Relaxed structures from a DFT study of Ge on P's site at the P core of the 30° Shockley partial in InP (F-43m)

They can include metastable forms and reference structures, such as a clean host or a free molecule. Learned potentials proposed many of the starting structures, and made any amorphous part.

The defect in the dipole's cell (GeIn288P287, charge +1), relaxed in r2SCAN:
576
Lattice="22.3452 -20.4671 0.9988 21.172 20.4671 -0.9253 0 0 16.707" pbc="T T T"
P 13.008 9.786 -0.401
P 27.515 9.777 -0.254
In 15.434 10.63 -0.281
In 29.912 10.643 -0.347
P 15.465 13.198 -0.263
P 17.901 6.389 -0.226
P 25.145 6.372 -0.188
In 20.316 7.228 -0.189
In 27.543 7.23 -0.241
P 20.288 9.783 -0.21
In 22.7 10.631 -0.202
P 22.702 13.186 -0.169
In 17.893 14.039 -0.183
In 25.109 14.042 -0.2
P 22.812 2.965 -0.099
In 25.209 3.82 -0.116
P 17.961 16.6 -0.098
P 25.139 16.593 -0.122
In 20.39 17.468 -0.071
In 15.862 0.436 0.026
In 22.948 0.413 0.035
P 13.534 -0.462 0.127
In 20.699 -2.984 0.175
In 13.519 -3.016 0.293
In 27.981 -3.001 0.262
P 30.525 -7.242 0.403
P 32.977 -3.768 0.405
In 11.185 -6.563 0.467
In 32.946 -6.357 0.5
P 11.216 -4.067 0.491
P 8.743 -7.291 0.617
In 6.363 -2.986 0.749
In 35.419 -2.938 0.835
P 6.386 -0.43 0.87
In 4.06 0.456 0.967
P 42.931 -0.438 1.075
In 40.541 0.428 1.133
P 35.587 -0.389 1.215
P 4.406 2.996 1.24
In 6.864 3.822 1.314
P 6.921 6.386 1.421
In 35.927 3.901 1.508
P 35.975 6.443 1.551
In 9.362 7.193 1.62
Ge 9.983 -0.615 1.704
P 11.925 2.952 1.723
P 33.522 3.129 1.697
In 31.139 7.305 1.719
P 31.133 9.84 1.732
In 11.795 10.656 1.67
In 14.317 3.845 1.846
P 14.259 6.402 1.766
P 28.762 6.39 1.839
P 16.661 9.796 1.817
In 26.306 10.622 1.843
In 28.811 3.838 1.923
P 21.526 6.374 1.908
In 16.679 7.238 1.851
In 23.933 7.221 1.901
P 23.901 9.773 1.884
In 19.08 10.636 1.877
P 19.096 13.194 1.908
P 26.295 13.168 1.874
In 21.512 14.047 1.927
P 31.259 -0.463 2.033
P 19.189 2.975 1.959
P 26.425 2.966 1.976
In 21.596 3.82 1.98
P 21.568 16.605 2.013
In 23.985 17.471 1.989
P 24.171 -0.447 2.131
In 19.355 0.425 2.14
In 26.558 0.415 2.115
In 21.939 -16.619 2.238
P 16.96 -0.423 2.183
In 12.266 0.423 2.158
P 19.524 -17.484 2.279
P 22.006 -14.062 2.328
In 24.427 -13.215 2.339
In 21.993 -6.393 2.343
P 21.926 -3.839 2.268
In 17.094 -2.975 2.299
In 24.334 -2.999 2.283
In 33.498 0.664 2.328
In 17.208 -13.181 2.39
P 24.444 -10.655 2.372
P 17.204 -10.633 2.42
In 19.613 -9.788 2.373
In 26.866 -9.816 2.421
P 26.853 -7.255 2.392
P 19.583 -7.235 2.357
In 14.748 -6.389 2.443
P 29.227 -3.852 2.375
P 14.703 -3.838 2.402
In 31.64 -2.973 2.419
In 29.273 -6.414 2.47
In 9.952 -3.088 2.494
P 31.728 -10.693 2.566
In 12.378 -9.808 2.563
P 12.358 -7.269 2.6
P 34.165 -7.23 2.611
In 7.524 -6.451 2.715
In 36.598 -6.41 2.816
P 7.55 -3.922 2.78
In 7.856 0.433 2.83
P 36.66 -3.844 2.898
In 39.11 -3.013 2.998
P 2.964 -0.436 3.083
In 0.583 0.434 3.134
P 39.355 -0.461 3.207
In 36.974 0.383 3.29
P 8.104 2.957 3.407
P 37.101 2.96 3.548
In 10.574 3.714 3.731
P 10.585 6.307 3.732
In 34.779 7.281 3.655
In 32.379 3.995 3.818
P 32.352 6.516 3.8
In 12.999 7.205 3.835
P 13.008 9.783 3.777
In 29.925 10.663 3.836
In 27.553 7.241 3.931
P 27.526 9.791 3.922
In 15.433 10.627 3.897
P 15.46 13.194 3.914
P 15.537 2.973 3.971
P 30.043 2.967 3.986
In 17.956 3.82 4.032
P 17.893 6.379 3.953
P 25.154 6.378 3.989
In 20.309 7.225 3.99
P 20.288 9.783 3.968
In 22.701 10.636 3.975
P 22.714 13.195 4.008
In 17.886 14.034 3.999
In 25.126 14.057 3.973
P 22.821 2.969 4.077
In 25.216 3.825 4.057
P 17.949 16.595 4.089
P 25.187 16.615 4.055
In 20.373 17.461 4.111
P 27.745 -0.457 4.229
P 20.594 -0.436 4.22
In 15.691 0.426 4.249
In 22.982 0.419 4.214
In 30.127 0.394 4.166
P 23.129 -17.476 4.322
In 25.556 -16.617 4.332
In 18.324 -16.62 4.377
P 25.63 -14.058 4.431
In 20.806 -13.205 4.422
P 23.208 -7.244 4.438
In 18.378 -6.388 4.448
P 25.563 -3.851 4.388
P 18.319 -3.837 4.379
In 20.718 -2.988 4.352
In 27.976 -3.004 4.435
P 13.275 -0.426 4.38
P 18.394 -14.061 4.462
In 28.058 -13.215 4.501
P 20.815 -10.647 4.458
P 28.09 -10.65 4.52
In 16.006 -9.787 4.52
In 23.231 -9.802 4.457
P 15.976 -7.241 4.512
In 25.625 -6.409 4.468
In 13.47 -2.977 4.473
P 13.608 -10.652 4.615
In 30.519 -9.81 4.634
P 30.532 -7.232 4.575
P 32.988 -3.739 4.555
In 11.122 -6.366 4.671
In 32.949 -6.331 4.666
P 11.066 -3.799 4.69
P 8.736 -7.262 4.795
In 6.438 -2.996 4.892
In 35.458 -2.986 4.995
P 6.697 -0.431 4.994
In 4.274 0.428 5.134
In 33.601 0.657 5.139
P 42.886 -0.446 5.269
In 40.511 0.431 5.329
P 35.843 -0.477 5.427
P 4.436 2.986 5.412
In 6.875 3.837 5.474
In 35.965 3.912 5.649
P 6.926 6.397 5.598
P 35.989 6.451 5.726
In 9.365 7.199 5.787
In 11.794 10.661 5.843
P 11.836 2.883 5.917
P 33.581 3.105 5.871
P 14.23 6.354 5.946
In 31.139 7.306 5.902
P 31.134 9.84 5.915
In 14.268 3.785 6.028
In 28.816 3.838 6.048
P 28.763 6.391 6.013
In 16.655 7.211 6.026
P 16.649 9.776 5.995
In 26.311 10.629 6.016
P 19.197 2.976 6.133
P 21.53 6.378 6.083
In 23.937 7.226 6.073
P 23.905 9.779 6.06
In 19.07 10.624 6.053
P 19.093 13.185 6.085
P 26.302 13.179 6.054
In 21.51 14.043 6.101
P 31.499 -0.379 6.246
P 26.429 2.968 6.152
In 21.602 3.825 6.153
P 21.569 16.602 6.185
In 23.983 17.478 6.15
P 16.995 -0.436 6.296
P 24.175 -0.444 6.326
In 19.38 0.427 6.285
In 26.563 0.418 6.306
In 21.933 -16.613 6.415
P 19.518 -17.48 6.451
P 22.005 -14.056 6.505
In 24.423 -13.201 6.516
P 24.448 -10.642 6.548
P 19.586 -7.232 6.54
In 21.997 -6.392 6.523
P 14.715 -3.855 6.531
P 21.931 -3.837 6.455
P 29.261 -3.824 6.54
In 17.105 -2.987 6.458
In 24.34 -2.996 6.463
In 17.221 -13.176 6.561
P 17.21 -10.628 6.603
In 19.619 -9.785 6.552
In 26.871 -9.803 6.6
P 26.866 -7.239 6.567
In 14.762 -6.405 6.601
In 29.289 -6.392 6.641
In 31.675 -2.92 6.575
In 12.118 0.396 6.551
P 31.728 -10.689 6.741
In 12.382 -9.821 6.697
P 12.369 -7.284 6.698
P 34.162 -7.226 6.78
In 7.532 -6.445 6.901
In 9.937 -3.11 6.903
In 36.601 -6.427 7.002
P 7.53 -3.901 6.99
P 36.663 -3.864 7.088
In 39.104 -3.01 7.185
P 2.981 -0.426 7.188
In 7.673 0.437 7.213
In 0.593 0.436 7.273
P 39.354 -0.457 7.428
In 37 0.462 7.488
P 8.085 2.96 7.581
P 9.933 -0.632 7.728
P 37.124 3.007 7.722
In 34.777 7.302 7.819
In 10.559 3.731 7.937
In 32.361 3.942 7.934
P 10.574 6.315 7.908
P 13.006 9.781 7.95
P 32.367 6.475 7.969
In 12.995 7.203 8.011
In 29.913 10.646 8.015
P 15.555 2.972 8.142
P 17.895 6.387 8.127
In 27.545 7.233 8.102
P 20.285 9.782 8.145
P 27.516 9.782 8.099
In 15.433 10.62 8.077
P 15.465 13.188 8.098
P 30.017 3.005 8.157
In 17.964 3.833 8.2
In 25.212 3.825 8.227
P 25.146 6.377 8.165
In 20.311 7.227 8.164
In 22.698 10.631 8.15
P 22.701 13.186 8.185
In 17.892 14.034 8.176
In 25.109 14.039 8.151
P 25.131 16.592 8.232
In 30.192 0.462 8.274
P 22.815 2.968 8.254
P 17.96 16.597 8.268
In 20.39 17.466 8.29
P 20.558 -0.431 8.408
P 27.821 -0.443 8.392
In 15.86 0.438 8.39
In 22.957 0.417 8.397
P 23.132 -17.474 8.493
In 25.561 -16.616 8.497
In 20.708 -2.983 8.53
P 13.524 -0.483 8.493
In 18.359 -16.605 8.558
P 18.404 -14.051 8.639
P 25.63 -14.057 8.601
In 20.815 -13.197 8.601
P 20.825 -10.641 8.636
In 23.239 -9.795 8.636
P 23.221 -7.238 8.615
In 18.37 -6.384 8.627
In 25.637 -6.398 8.644
P 18.304 -3.83 8.562
P 25.585 -3.838 8.564
In 13.552 -3.037 8.643
In 28.002 -2.997 8.6
In 28.059 -13.219 8.679
P 28.088 -10.652 8.699
In 15.995 -9.783 8.696
P 15.963 -7.233 8.695
P 32.967 -3.758 8.728
P 13.585 -10.623 8.793
In 30.517 -9.815 8.81
P 30.526 -7.235 8.751
In 11.182 -6.565 8.831
In 32.945 -6.353 8.842
P 11.23 -4.053 8.844
P 8.742 -7.284 8.972
In 6.353 -3.006 9.086
In 35.418 -3.023 9.159
P 6.391 -0.444 9.219
In 4.058 0.465 9.339
P 35.719 -0.458 9.529
P 42.937 -0.441 9.451
In 40.554 0.431 9.516
P 4.406 3.001 9.596
In 6.865 3.822 9.664
In 35.995 3.932 9.821
P 6.921 6.383 9.779
In 33.555 0.675 9.933
P 35.985 6.461 9.891
P 9.973 -0.642 9.975
P 33.573 3.155 10.047
In 9.361 7.192 9.973
In 11.794 10.651 10.021
P 11.89 2.916 10.071
P 14.244 6.377 10.119
In 31.149 7.29 10.068
P 31.138 9.829 10.09
In 14.3 3.816 10.199
In 28.797 3.856 10.233
P 28.763 6.402 10.19
In 16.667 7.222 10.206
P 16.654 9.783 10.176
P 23.905 9.782 10.236
In 19.074 10.627 10.232
In 26.311 10.634 10.194
P 26.308 13.186 10.226
P 19.185 2.976 10.31
P 26.424 2.969 10.323
In 21.593 3.824 10.328
P 21.525 6.378 10.26
In 23.932 7.229 10.251
P 19.094 13.187 10.265
In 21.511 14.041 10.284
In 23.982 17.467 10.348
P 21.567 16.599 10.372
P 16.955 -0.427 10.539
P 24.2 -0.441 10.483
P 31.392 -0.435 10.45
In 12.244 0.402 10.494
In 19.351 0.427 10.493
In 26.591 0.42 10.459
P 19.532 -17.479 10.637
In 21.947 -16.614 10.596
P 21.938 -3.835 10.623
In 24.347 -2.994 10.635
P 22.008 -14.057 10.684
In 17.225 -13.173 10.736
In 24.428 -13.208 10.695
P 24.448 -10.647 10.727
In 19.621 -9.784 10.725
P 19.591 -7.232 10.711
P 26.863 -7.24 10.747
In 22.001 -6.389 10.696
P 29.253 -3.83 10.724
In 17.105 -2.98 10.653
P 17.21 -10.627 10.773
In 26.869 -9.804 10.779
In 14.757 -6.4 10.796
In 29.286 -6.402 10.822
P 14.714 -3.848 10.759
In 9.968 -3.106 10.827
In 31.681 -2.996 10.779
P 31.725 -10.694 10.919
In 12.381 -9.814 10.912
P 12.364 -7.273 10.954
P 34.16 -7.232 10.959
In 7.538 -6.43 11.069
P 7.561 -3.883 11.128
In 36.595 -6.422 11.175
In 7.819 0.421 11.155
P 36.646 -3.847 11.259
In 39.096 -3.015 11.354
P 2.96 -0.44 11.443
In 0.58 0.436 11.502
P 39.291 -0.45 11.572
In 36.939 0.479 11.647
P 8.138 2.922 11.737
P 37.107 3.018 11.906
In 34.787 7.272 12.004
In 10.6 3.715 12.107
P 10.584 6.303 12.083
P 32.366 6.472 12.147
P 13.006 9.779 12.129
In 32.327 3.948 12.156
In 13.001 7.2 12.191
In 29.926 10.668 12.185
P 15.53 2.969 12.325
P 29.993 3.003 12.338
P 17.889 6.374 12.307
P 25.15 6.383 12.338
In 20.306 7.222 12.344
In 27.546 7.25 12.279
P 20.288 9.78 12.322
P 27.526 9.799 12.274
In 15.43 10.627 12.254
In 22.701 10.634 12.329
P 15.455 13.198 12.275
In 25.129 14.054 12.331
P 22.816 2.971 12.424
In 17.952 3.815 12.384
In 25.207 3.832 12.401
P 22.718 13.192 12.362
In 17.883 14.035 12.352
P 17.941 16.598 12.443
P 25.191 16.612 12.408
In 30.143 0.469 12.514
In 20.369 17.46 12.466
P 27.789 -0.453 12.575
P 20.593 -0.438 12.564
In 15.663 0.421 12.589
In 22.979 0.421 12.553
P 23.131 -17.475 12.682
In 18.356 -16.602 12.736
In 25.559 -16.616 12.693
P 18.321 -3.839 12.736
P 25.576 -3.841 12.743
In 20.72 -2.989 12.704
P 13.232 -0.436 12.714
P 25.628 -14.058 12.787
P 18.395 -14.048 12.819
In 20.81 -13.196 12.778
P 20.817 -10.64 12.814
In 23.234 -9.796 12.812
P 23.213 -7.238 12.793
In 18.379 -6.391 12.801
In 25.631 -6.401 12.824
In 13.476 -2.987 12.826
In 27.994 -3.006 12.789
In 28.057 -13.221 12.86
P 28.088 -10.655 12.876
In 16.006 -9.792 12.873
P 15.978 -7.245 12.869
P 30.524 -7.238 12.931
P 32.97 -3.769 12.929
P 13.607 -10.663 12.964
In 30.516 -9.818 12.989
In 11.121 -6.36 13.015
In 32.946 -6.366 13.026
P 11.063 -3.781 13.031
P 8.736 -7.254 13.149
In 6.439 -2.997 13.264
In 35.419 -3.011 13.349
P 6.71 -0.438 13.338
In 4.28 0.424 13.479
P 42.851 -0.444 13.62
P 35.693 -0.443 13.716
In 40.473 0.436 13.688
P 4.446 2.979 13.764
In 6.895 3.801 13.832
P 6.934 6.37 13.942
In 35.985 3.93 14.029
P 35.978 6.461 14.091
In 9.367 7.191 14.145
In 33.536 0.677 14.241
P 33.56 3.16 14.245
In 31.14 7.296 14.245
In 11.795 10.654 14.199
P 11.851 2.886 14.277
P 14.234 6.358 14.301
P 16.651 9.778 14.348
P 31.135 9.831 14.256
In 14.275 3.789 14.391
In 28.778 3.86 14.429
P 21.53 6.377 14.436
P 28.755 6.404 14.363
In 16.658 7.213 14.382
In 23.936 7.225 14.428
P 23.905 9.778 14.414
In 19.072 10.625 14.406
In 26.31 10.629 14.373
P 19.094 13.186 14.435
P 26.303 13.178 14.41
P 19.196 2.976 14.484
P 26.406 2.967 14.497
In 21.601 3.823 14.505
In 21.512 14.042 14.454
P 21.572 16.601 14.534
In 23.988 17.476 14.506
P 16.985 -0.435 14.629
P 31.364 -0.449 14.635
In 19.372 0.425 14.625
In 26.543 0.418 14.638
P 24.161 -0.447 14.662
P 19.513 -17.478 14.816
In 21.932 -16.612 14.774
P 21.928 -3.838 14.807
In 17.095 -2.986 14.809
In 24.337 -2.998 14.815
P 22.001 -14.056 14.861
In 17.219 -13.174 14.923
In 24.42 -13.203 14.872
P 24.445 -10.644 14.903
In 19.615 -9.785 14.908
P 19.582 -7.233 14.896
P 26.86 -7.245 14.923
In 21.994 -6.393 14.877
P 14.705 -3.85 14.892
P 29.245 -3.836 14.909
In 12.08 0.386 14.898
P 17.205 -10.627 14.96
In 12.381 -9.826 15.044
In 26.868 -9.808 14.955
P 12.367 -7.289 15.037
In 14.756 -6.4 14.954
In 29.283 -6.407 15.004
In 31.674 -3.007 14.979
P 31.728 -10.695 15.093
P 34.161 -7.232 15.142
In 7.533 -6.439 15.263
In 9.936 -3.086 15.259
In 36.591 -6.405 15.358
P 7.533 -3.9 15.353
P 36.636 -3.832 15.453
In 39.087 -3.008 15.536
P 2.973 -0.428 15.522
In 0.588 0.436 15.609
In 7.696 0.425 15.57
P 39.269 -0.447 15.765
In 36.9 0.462 15.893
P 8.1 2.954 15.945
P 9.944 -0.629 15.998
P 37.097 3.008 16.101
In 34.768 7.301 16.197
In 10.576 3.729 16.306
P 10.579 6.317 16.263
P 32.352 6.487 16.321
In 32.321 3.957 16.364
In 12.998 7.209 16.368
P 15.565 2.977 16.499
P 29.982 3.002 16.508
In 17.97 3.835 16.555
P 27.742 -0.455 16.731
In 30.097 0.462 16.68
P 23.135 -17.477 16.844
P 20.548 -0.432 16.752
In 18.339 -16.608 16.92
In 25.566 -16.62 16.851
P 18.295 -3.828 16.913
P 25.568 -3.848 16.918
P 18.394 -14.054 16.999
P 25.632 -14.061 16.951
In 20.807 -13.202 16.958
In 28.064 -13.231 17.024
P 28.089 -10.662 17.048
P 20.818 -10.646 16.99
In 23.233 -9.801 16.991
P 15.955 -7.23 17.05
P 23.211 -7.244 16.969
In 18.362 -6.382 16.981
In 25.627 -6.406 17
P 13.578 -10.621 17.147
In 15.988 -9.78 17.054
In 30.517 -9.821 17.164
